Relaxed structures: I4/mmm Rb2HgO2(001) on P42/mnm TiO2(100)

5 cells of Rb2HgO2(001) on 6 of TiO2(100), with [120] along [001]; the film is strained by +0.4% and −2.9% in the plane and +0.8% along its normal. The learned potential PET-MAD placed the film on the substrate, for up to three pairs of terminations. DFT then relaxed up to 6 Å on each side of the interface, with the rest of the substrate held and the rest of the film rigid, and the same atoms of each slab alone.

The interface (15 Hg, 126 O, 30 Rb and 48 Ti atoms), relaxed in r2SCAN+rVV10:
219
Lattice="8.8722 0 0 0 9.175 0 0 0 53.76" pbc="T T F"
O 2.956 1.715 6.802
O 5.913 1.715 6.802
O 8.87 1.715 6.802
O 2.956 6.302 6.802
O 5.913 6.302 6.802
O 8.87 6.302 6.802
Ti 1.475 2.211 7.777
Ti 4.433 2.211 7.777
Ti 7.39 2.211 7.777
Ti 1.475 6.798 7.777
Ti 4.433 6.798 7.777
Ti 7.39 6.798 7.777
O 0.003 3.413 8.559
O 2.96 3.413 8.559
O 5.918 3.413 8.559
O 0.003 8 8.559
O 2.96 8 8.559
O 5.918 8 8.559
O 1.48 1.005 9.145
O 4.437 1.005 9.145
O 7.394 1.005 9.145
O 1.48 5.592 9.145
O 4.437 5.592 9.145
O 7.394 5.592 9.145
Ti 2.948 4.555 10.019
Ti 5.905 4.555 10.019
Ti 8.863 4.555 10.019
Ti 2.948 9.142 10.019
Ti 5.905 9.142 10.019
Ti 8.863 9.142 10.019
O 1.478 3.74 10.914
O 4.436 3.74 10.914
O 7.393 3.74 10.914
O 1.478 8.327 10.914
O 4.436 8.327 10.914
O 7.393 8.327 10.914
O 0.001 1.45 11.428
O 2.958 1.45 11.428
O 5.915 1.45 11.428
O 0.001 6.037 11.428
O 2.958 6.037 11.428
O 5.915 6.037 11.428
Ti 1.479 2.294 12.332
Ti 4.436 2.294 12.332
Ti 7.394 2.294 12.332
Ti 1.479 6.881 12.332
Ti 4.436 6.881 12.332
Ti 7.394 6.881 12.332
O 0 3.192 13.23
O 2.957 3.192 13.23
O 5.915 3.192 13.23
O 0 7.779 13.23
O 2.957 7.779 13.23
O 5.915 7.779 13.23
O 1.479 0.898 13.728
O 4.436 0.898 13.728
O 7.394 0.898 13.728
O 1.479 5.485 13.728
O 4.436 5.485 13.728
O 7.394 5.485 13.728
Ti 0 0 14.626
Ti 2.957 0 14.626
Ti 5.915 0 14.626
Ti 0 4.588 14.626
Ti 2.957 4.588 14.626
Ti 5.915 4.588 14.626
O 1.479 3.689 15.524
O 4.436 3.689 15.524
O 7.394 3.689 15.524
O 1.479 8.277 15.524
O 4.436 8.277 15.524
O 7.394 8.277 15.524
O 0 1.396 16.022
O 2.957 1.396 16.022
O 5.915 1.396 16.022
O 0 5.983 16.022
O 2.957 5.983 16.022
O 5.915 5.983 16.022
Ti 1.479 2.294 16.92
Ti 4.436 2.294 16.92
Ti 7.394 2.294 16.92
Ti 1.479 6.881 16.92
Ti 4.436 6.881 16.92
Ti 7.394 6.881 16.92
O 0 3.192 17.818
O 2.957 3.192 17.818
O 5.915 3.192 17.818
O 0 7.779 17.818
O 2.957 7.779 17.818
O 5.915 7.779 17.818
O 1.479 0.898 18.316
O 4.436 0.898 18.316
O 7.394 0.898 18.316
O 1.479 5.485 18.316
O 4.436 5.485 18.316
O 7.394 5.485 18.316
Ti 0 0 19.213
Ti 2.957 0 19.213
Ti 5.915 0 19.213
Ti 0 4.588 19.213
Ti 2.957 4.588 19.213
Ti 5.915 4.588 19.213
O 1.479 3.732 20.134
O 4.436 3.732 20.131
O 7.394 3.73 20.131
O 1.478 8.318 20.131
O 4.437 8.321 20.131
O 7.394 8.319 20.135
O 0.002 1.434 20.647
O 2.954 1.435 20.645
O 5.916 1.434 20.641
O 2.955 6.024 20.639
O 5.921 6.025 20.642
O 8.869 6.019 20.649
Ti 1.479 2.285 21.516
Ti 4.435 2.273 21.516
Ti 7.393 2.274 21.514
Ti 1.477 6.862 21.516
Ti 4.437 6.865 21.507
Ti 7.394 6.869 21.521
O 2.963 3.3 22.426
O 5.909 3.296 22.417
O 8.87 3.301 22.423
O 0.001 7.889 22.422
O 2.959 7.886 22.416
O 5.917 7.885 22.431
O 1.485 1.111 22.993
O 4.443 1.101 22.986
O 7.391 1.11 22.992
O 1.476 5.697 22.993
O 4.434 5.692 22.966
O 7.39 5.697 23.006
Ti 2.955 4.539 23.757
Ti 5.912 4.524 23.752
Ti 8.861 4.517 23.773
Ti 0.01 9.121 23.759
Ti 2.957 9.111 23.752
Ti 5.923 9.109 23.774
O 1.477 4.043 24.779
O 7.378 4.017 24.78
O 4.432 4.111 24.805
O 1.484 8.628 24.784
O 4.435 8.648 24.791
O 7.413 8.654 24.798
Rb 7.284 2.101 27.378
Rb 0.165 7.588 27.406
Rb 5.497 5.679 27.47
Rb 3.714 0.141 27.575
Rb 1.99 3.839 27.591
O 1.026 1.121 28.148
O 8.162 4.817 28.144
O 4.669 2.922 28.179
O 2.844 6.596 28.155
O 6.39 8.453 28.159
Hg 1.031 1.11 30.098
Hg 4.641 2.928 30.126
Hg 8.157 4.801 30.093
Hg 2.83 6.602 30.105
Hg 6.391 8.454 30.105
O 1.051 1.103 32.069
O 4.605 2.941 32.095
O 8.152 4.779 32.064
O 2.826 6.609 32.075
O 6.381 8.451 32.076
Rb 3.717 0.19 32.494
Rb 7.266 2.025 32.494
Rb 1.943 3.859 32.494
Rb 5.492 5.694 32.494
Rb 0.168 7.529 32.494
Rb 1.055 1.107 34.844
Rb 4.604 2.942 34.844
Rb 8.153 4.777 34.844
Rb 2.829 6.612 34.844
Rb 6.378 8.447 34.844
O 3.715 0.188 35.281
O 7.264 2.023 35.281
O 1.941 3.858 35.281
O 5.49 5.693 35.281
O 0.166 7.528 35.281
Hg 3.715 0.188 37.266
Hg 7.264 2.023 37.266
Hg 1.94 3.858 37.266
Hg 5.489 5.693 37.266
Hg 0.166 7.528 37.266
O 3.716 0.187 39.25
O 7.264 2.022 39.25
O 1.941 3.857 39.25
O 5.49 5.692 39.25
O 0.167 7.527 39.25
Rb 1.056 1.107 39.684
Rb 4.604 2.942 39.684
Rb 8.153 4.777 39.684
Rb 2.83 6.612 39.684
Rb 6.379 8.447 39.684
Rb 3.717 0.19 42.035
Rb 7.265 2.025 42.035
Rb 1.942 3.86 42.035
Rb 5.491 5.695 42.035
Rb 0.168 7.53 42.035
O 1.054 1.106 42.471
O 4.602 2.941 42.471
O 8.151 4.776 42.471
O 2.828 6.611 42.471
O 6.377 8.446 42.471
Hg 1.055 1.109 44.44
Hg 4.604 2.944 44.44
Hg 8.153 4.779 44.44
Hg 2.829 6.614 44.44
Hg 6.378 8.449 44.44
O 1.059 1.111 46.41
O 4.608 2.946 46.41
O 8.157 4.781 46.41
O 2.833 6.616 46.41
O 6.382 8.451 46.41
Rb 3.72 0.194 46.933
Rb 7.269 2.029 46.933
Rb 1.946 3.864 46.933
Rb 5.495 5.699 46.933
Rb 0.171 7.534 46.933

The strained slab of I4/mmm Rb2HgO2(001) alone (15 Hg, 30 O and 30 Rb atoms), relaxed in r2SCAN+rVV10:
75
Lattice="8.8722 0 0 0 9.175 0 0 0 33.6" pbc="T T F"
Rb 3.711 0.193 7.186
Rb 7.26 2.028 7.186
Rb 1.937 3.863 7.186
Rb 5.485 5.698 7.186
Rb 0.162 7.533 7.186
O 1.049 1.111 7.651
O 4.598 2.946 7.651
O 8.147 4.781 7.651
O 2.824 6.616 7.651
O 6.373 8.451 7.651
Hg 1.048 1.108 9.619
Hg 4.597 2.943 9.619
Hg 8.146 4.778 9.619
Hg 2.822 6.613 9.619
Hg 6.371 8.448 9.619
O 1.046 1.105 11.586
O 4.595 2.941 11.586
O 8.144 4.776 11.586
O 2.821 6.611 11.586
O 6.369 8.445 11.586
Rb 3.709 0.189 12.032
Rb 7.258 2.024 12.032
Rb 1.935 3.859 12.032
Rb 5.484 5.694 12.032
Rb 0.16 7.529 12.032
Rb 1.047 1.107 14.383
Rb 4.596 2.942 14.383
Rb 8.145 4.777 14.383
Rb 2.821 6.612 14.383
Rb 6.37 8.447 14.383
O 3.707 0.188 14.819
O 7.256 2.023 14.819
O 1.933 3.858 14.819
O 5.482 5.693 14.819
O 0.158 7.528 14.819
Hg 3.707 0.188 16.804
Hg 7.256 2.023 16.804
Hg 1.932 3.858 16.804
Hg 5.481 5.693 16.804
Hg 0.158 7.528 16.804
O 3.707 0.187 18.789
O 7.256 2.022 18.789
O 1.933 3.857 18.789
O 5.482 5.692 18.789
O 0.159 7.527 18.789
Rb 1.047 1.107 19.223
Rb 4.596 2.942 19.223
Rb 8.145 4.777 19.223
Rb 2.822 6.612 19.223
Rb 6.371 8.447 19.223
Rb 3.708 0.19 21.573
Rb 7.257 2.024 21.573
Rb 1.934 3.859 21.573
Rb 5.483 5.694 21.573
Rb 0.16 7.529 21.573
O 1.046 1.105 22.01
O 4.594 2.94 22.01
O 8.143 4.775 22.01
O 2.82 6.61 22.01
O 6.369 8.445 22.01
Hg 1.047 1.109 23.978
Hg 4.596 2.944 23.978
Hg 8.145 4.779 23.978
Hg 2.821 6.614 23.978
Hg 6.37 8.449 23.978
O 1.051 1.111 25.948
O 4.6 2.946 25.948
O 8.149 4.781 25.948
O 2.825 6.616 25.948
O 6.374 8.451 25.948
Rb 3.712 0.194 26.471
Rb 7.261 2.029 26.471
Rb 1.938 3.864 26.471
Rb 5.487 5.699 26.471
Rb 0.163 7.534 26.471
